Relaxed structures: Pd(111) on Mo2C(111) (ζ-Fe2N structure)

The metal film is strained to fit the substrate, and the learned potential PET-MAD placed it. DFT then relaxed the substrate's upper half and the film's two nearest planes, with the rest of the film rigid.

The substrate's slab alone (24 C and 48 Mo atoms), relaxed in r2SCAN+rVV10:
72
Lattice="3.8483 6.9775 0 -10.1912 6.9775 0 0 0 27.9315" pbc="T T F"
Mo -7.443 7.814 5.5
Mo -0.423 7.814 5.5
C -2.832 2.102 6.064
C -4.445 5.329 6.086
C 2.575 5.329 6.086
Mo -4.638 7.441 6.064
Mo 2.382 7.441 6.064
C -6.003 9.079 6.064
Mo -2.413 5.487 6.278
Mo -5.585 12.465 6.278
Mo -6.471 5.262 6.609
Mo 0.549 5.262 6.609
C 0.608 3.217 6.891
Mo -4.332 3.382 6.91
C -2.564 10.195 6.891
Mo -7.503 10.36 6.91
C -7.948 6.743 7.039
C -0.928 6.743 7.039
Mo -1.437 3.144 7.264
Mo -4.608 10.121 7.264
Mo -9.464 8.181 7.472
Mo -2.444 8.181 7.472
Mo -6.464 7.887 8.03
Mo 0.555 7.887 8.03
Mo -4.332 6.031 8.271
Mo 2.688 6.031 8.271
Mo -1.433 5.739 8.809
Mo -4.605 12.717 8.809
Mo 0.778 3.809 9.06
Mo -2.394 10.787 9.06
C -1.3 3.682 9.286
C -9.906 7.17 9.286
C -2.886 7.17 9.286
C -4.472 10.659 9.286
Mo -3.379 3.549 9.51
Mo -6.55 10.526 9.51
Mo -1.112 1.666 9.886
Mo -4.284 8.643 9.886
C -4.833 4.955 10.084
C 2.187 4.955 10.084
C -6.38 8.507 10.08
C 0.64 8.507 10.08
Mo -8.471 8.344 10.326
Mo -1.451 8.344 10.326
Mo -6.247 6.443 10.541
Mo 0.773 6.443 10.541
Mo -3.374 6.126 11.071
Mo -6.545 13.104 11.071
Mo -1.236 4.291 11.323
Mo -4.407 11.268 11.323
Mo -5.257 3.983 11.906
Mo 1.763 3.983 11.906
Mo -6.258 9.029 12.103
Mo 0.762 9.029 12.103
C -6.771 5.434 12.306
C 0.249 5.434 12.306
Mo -0.192 1.814 12.451
Mo -3.364 8.792 12.451
C -8.301 8.95 12.482
C -1.281 8.95 12.482
Mo -8.248 6.905 12.749
Mo -1.228 6.905 12.749
Mo -5.283 6.684 13.075
Mo 1.736 6.684 13.075
C -1.685 3.109 13.291
Mo -3.065 4.732 13.288
C -3.254 6.839 13.262
C 3.765 6.839 13.262
C -4.857 10.086 13.291
Mo -6.236 11.71 13.288
Mo -0.244 4.371 13.855
Mo -3.416 11.349 13.855

The strained film alone (60 Pd atoms), relaxed in r2SCAN+rVV10:
60
Lattice="3.8483 6.9775 0 -10.1912 6.9775 0 0 0 27.9315" pbc="T T F"
Pd -2.805 1.976 16.122
Pd 0.003 1.976 16.122
Pd -4.33 4.302 16.122
Pd -1.522 4.302 16.122
Pd 1.286 4.302 16.122
Pd -8.663 6.628 16.122
Pd -5.855 6.628 16.122
Pd -3.047 6.628 16.122
Pd -0.239 6.628 16.122
Pd 2.568 6.628 16.122
Pd -7.38 8.954 16.122
Pd -4.573 8.954 16.122
Pd -1.765 8.954 16.122
Pd -6.098 11.28 16.122
Pd -3.29 11.28 16.122
Pd -1.327 2.672 18.374
Pd -5.66 4.998 18.374
Pd -2.852 4.998 18.374
Pd -0.044 4.998 18.374
Pd -9.993 7.324 18.374
Pd -7.185 7.324 18.374
Pd -4.377 7.324 18.374
Pd -1.569 7.324 18.374
Pd 1.238 7.324 18.374
Pd -8.71 9.65 18.374
Pd -5.903 9.65 18.374
Pd -3.095 9.65 18.374
Pd -0.287 9.65 18.374
Pd -7.428 11.976 18.374
Pd -4.62 11.976 18.374
Pd -1.158 1.065 20.604
Pd -2.683 3.391 20.604
Pd 0.125 3.391 20.604
Pd -7.016 5.716 20.604
Pd -4.208 5.716 20.604
Pd -1.4 5.716 20.604
Pd 1.408 5.716 20.604
Pd -8.541 8.042 20.604
Pd -5.733 8.042 20.604
Pd -2.925 8.042 20.604
Pd -0.117 8.042 20.604
Pd -7.258 10.368 20.604
Pd -4.45 10.368 20.604
Pd -1.642 10.368 20.604
Pd -5.975 12.694 20.604
Pd -2.602 1.84 22.851
Pd 0.206 1.84 22.851
Pd -4.127 4.166 22.851
Pd -1.319 4.166 22.851
Pd 1.489 4.166 22.851
Pd -8.46 6.492 22.851
Pd -5.652 6.492 22.851
Pd -2.844 6.492 22.851
Pd -0.037 6.492 22.851
Pd 2.771 6.492 22.851
Pd -7.177 8.818 22.851
Pd -4.37 8.818 22.851
Pd -1.562 8.818 22.851
Pd -5.895 11.143 22.851
Pd -3.087 11.143 22.851
